Relaxed surfaces of MgCd3 (P63/mmc)

Miller indices refer to the conventional cell with roughly a = 6.2 Å, c = 5.0 Å. A slab's termination, or an adsorbate's site, needn't be the most stable one. Unless it was free, the lattice is the bulk crystal's, which may come from another functional.

A (0001) slab (12 Cd and 4 Mg atoms), relaxed in RPBE:
16
Lattice="6.4942 0 0 -3.2471 5.6242 0 0 0 21.9885" pbc="T T F"
Cd 1.616 0.933 6.972
Cd 4.878 0.933 6.972
Cd 3.247 3.758 6.972
Mg 0 3.749 7.133
Mg 3.247 1.875 9.642
Cd 0 1.875 9.701
Cd -1.623 4.687 9.701
Cd 1.623 4.687 9.701
Cd 1.624 0.937 12.288
Cd 4.871 0.937 12.288
Mg 0 3.749 12.346
Cd 3.247 3.749 12.288
Mg 3.247 1.875 14.855
Cd 0 1.866 15.017
Cd -1.631 4.691 15.017
Cd 1.631 4.691 15.017

A (0001) slab with H added as an adsorbate (12 Cd, 1 H and 4 Mg atoms), relaxed in RPBE with the first 8 atoms held:
17
Lattice="6.4942 0 0 -3.2471 5.6242 0 0 0 21.9885" pbc="T T F"
Cd 1.616 0.933 5.722
Cd 4.878 0.933 5.722
Cd 3.247 3.758 5.722
Mg 0 3.749 5.883
Mg 3.247 1.875 8.392
Cd 0 1.875 8.451
Cd -1.623 4.687 8.451
Cd 1.623 4.687 8.451
Cd 3.247 3.714 10.919
Cd 1.655 0.899 11
Cd 4.839 0.899 11
Mg 0 3.767 11.007
Cd 0 1.925 13.511
Mg 3.247 1.85 13.55
Cd -1.711 4.657 13.689
Cd 1.711 4.657 13.689
H 3.247 0.113 14.49

A (0001) slab with H added as an adsorbate (12 Cd, 1 H and 4 Mg atoms), relaxed in RPBE with the first 8 atoms held:
17
Lattice="6.4942 0 0 -3.2471 5.6242 0 0 0 21.9885" pbc="T T F"
Cd 1.616 0.933 5.722
Cd 4.878 0.933 5.722
Cd 3.247 3.758 5.722
Mg 0 3.749 5.883
Mg 3.247 1.875 8.392
Cd 0 1.875 8.451
Cd -1.623 4.687 8.451
Cd 1.623 4.687 8.451
Cd 1.621 0.936 10.976
Cd 4.867 0.955 10.98
Cd 3.26 3.738 10.98
Mg 0.006 3.753 11.034
Mg 3.196 1.845 13.554
Cd 1.655 4.705 13.617
Cd -0.137 1.915 13.687
Cd -1.657 4.548 13.687
H 1.647 0.951 14.441

A (0001) slab with H added as an adsorbate (12 Cd, 1 H and 4 Mg atoms), relaxed in RPBE with the first 8 atoms held:
17
Lattice="6.4942 0 0 -3.2471 5.6242 0 0 0 21.9885" pbc="T T F"
Cd 1.616 0.933 5.722
Cd 4.878 0.933 5.722
Cd 3.247 3.758 5.722
Mg 0 3.749 5.883
Mg 3.247 1.875 8.392
Cd 0 1.875 8.451
Cd -1.623 4.687 8.451
Cd 1.623 4.687 8.451
Cd 1.654 0.955 10.969
Cd 4.84 0.955 10.969
Mg 0 3.749 10.989
Cd 3.247 3.714 10.969
Cd 0 1.842 13.615
Mg 3.247 1.875 13.613
Cd -1.652 4.703 13.615
Cd 1.652 4.703 13.615
H 3.247 1.875 15.378

A (0001) slab with O added as an adsorbate (12 Cd, 4 Mg and 1 O atoms), relaxed in RPBE with the first 8 atoms held:
17
Lattice="6.4942 0 0 -3.2471 5.6242 0 0 0 21.9885" pbc="T T F"
Cd 1.616 0.933 5.722
Cd 4.878 0.933 5.722
Cd 3.247 3.758 5.722
Mg 0 3.749 5.883
Mg 3.247 1.875 8.392
Cd 0 1.875 8.451
Cd -1.623 4.687 8.451
Cd 1.623 4.687 8.451
Cd 3.246 3.756 10.94
Cd 1.644 0.948 10.974
Cd 4.85 0.949 10.971
Mg 0.001 3.749 11.037
Cd 0.002 1.805 13.579
Mg 3.252 1.813 13.702
Cd -1.465 4.806 13.837
Cd 1.48 4.807 13.838
O 3.254 3.624 14.302

A (0001) slab with O added as an adsorbate (12 Cd, 4 Mg and 1 O atoms), relaxed in RPBE with the first 8 atoms held:
17
Lattice="6.4942 0 0 -3.2471 5.6242 0 0 0 21.9885" pbc="T T F"
Cd 1.616 0.933 5.722
Cd 4.878 0.933 5.722
Cd 3.247 3.758 5.722
Mg 0 3.749 5.883
Mg 3.247 1.875 8.392
Cd 0 1.875 8.451
Cd -1.623 4.687 8.451
Cd 1.623 4.687 8.451
Cd 1.657 0.912 11.006
Cd 4.838 0.912 11.006
Cd 3.247 3.748 10.998
Mg 0 3.751 10.975
Cd 0 1.775 13.563
Mg 3.247 1.685 13.784
Cd -1.757 4.378 13.989
Cd 1.757 4.378 13.989
O 0 5.556 14.542
